Relaxed structures: BiOI on GaTe

In the stack, the two sheets are strained by up to about 3% to share a cell.

The stack (Bi22Ga24I22O22Te24), relaxed in r2SCAN+rVV10:
114
Lattice="12.401 0 0 -3.9202 13.9747 0 0 0 28.9635" pbc="T T F"
Te 2.079 1.156 7.004
Te 6.211 1.155 7.005
Te 10.346 1.157 7.005
Te 8.332 4.65 7.005
Te 0.066 4.652 7.004
Te 4.2 4.651 7.003
Te -1.949 8.143 7.006
Te 2.186 8.145 7.004
Te 6.321 8.145 7.005
Te 0.171 11.636 7.006
Te 4.305 11.638 7.005
Te 8.44 11.637 7.006
Ga 0.005 0.014 8.257
Ga 4.136 0.01 8.259
Ga 8.273 0.014 8.259
Ga 2.127 3.508 8.255
Ga 6.258 3.504 8.259
Ga 10.395 3.509 8.258
Ga 0.114 7.002 8.26
Ga 4.247 7.002 8.257
Ga 8.379 6.998 8.26
Ga -1.903 10.491 8.261
Ga 2.233 10.494 8.261
Ga 6.365 10.495 8.258
Ga 0.007 0.012 10.687
Ga 4.135 0.007 10.691
Ga 8.269 0.012 10.686
Ga 2.131 3.507 10.682
Ga 6.257 3.501 10.688
Ga 10.392 3.509 10.681
Ga 0.114 7.006 10.688
Ga 4.25 7.003 10.686
Ga 8.378 6.997 10.693
Ga -1.904 10.49 10.696
Ga 2.231 10.496 10.692
Ga 6.366 10.495 10.691
Te 6.204 1.149 11.941
Te 2.076 1.164 11.947
Te 10.34 1.162 11.924
Te 8.334 4.639 11.94
Te 0.072 4.65 11.921
Te 4.203 4.656 11.944
Te 2.194 8.143 11.943
Te 4.303 11.641 11.946
Te -1.945 8.135 11.954
Te 6.323 8.146 11.956
Te 0.166 11.632 11.956
Te 8.437 11.642 11.958
I 10.852 0.797 15.817
I 7.114 2.085 15.795
I 3.359 3.336 15.788
I -0.384 4.613 15.82
I 8.288 5.9 15.798
I 4.544 7.153 15.78
I 0.801 8.428 15.792
I 9.473 9.7 15.788
I 5.744 10.963 15.789
I 2.004 12.241 15.782
I -1.739 13.498 15.788
Bi 4.64 0.803 17.657
Bi 0.903 2.073 17.658
Bi 9.565 3.345 17.659
Bi 5.828 4.616 17.657
Bi 2.09 5.886 17.659
Bi -1.65 7.158 17.656
Bi 7.014 8.426 17.655
Bi 3.275 9.696 17.657
Bi -0.466 10.967 17.655
Bi 8.198 12.236 17.655
Bi 4.459 13.507 17.659
O 0.312 0.169 18.879
O 6.51 0.169 18.892
O 2.775 1.437 18.893
O 8.973 1.438 18.88
O 5.234 2.709 18.876
O 11.435 2.708 18.896
O 1.497 3.979 18.88
O 7.695 3.981 18.894
O 3.957 5.251 18.891
O 10.156 5.251 18.879
O 0.221 6.521 18.894
O 6.419 6.52 18.878
O 2.681 7.79 18.877
O 8.881 7.792 18.894
O -1.058 9.064 18.879
O 5.141 9.062 18.892
O 1.407 10.331 18.891
O 7.605 10.33 18.878
O -2.332 11.601 18.894
O 3.867 11.602 18.877
O 0.13 12.873 18.877
O 6.328 12.871 18.894
Bi 10.843 0.804 20.114
Bi 7.104 2.074 20.115
Bi 3.365 3.344 20.115
Bi -0.374 4.615 20.114
Bi 8.29 5.886 20.115
Bi 4.551 7.157 20.115
Bi 0.811 8.425 20.114
Bi 9.474 9.696 20.115
Bi 5.737 10.968 20.115
Bi 1.997 12.236 20.115
Bi -1.742 13.507 20.115
I 4.642 0.804 21.977
I 0.904 2.075 21.977
I 9.565 3.344 21.976
I 5.827 4.615 21.977
I 2.089 5.885 21.977
I -1.65 7.156 21.977
I 7.012 8.426 21.977
I 3.274 9.696 21.976
I -0.463 10.968 21.977
I 8.198 12.237 21.977
I 4.459 13.508 21.977
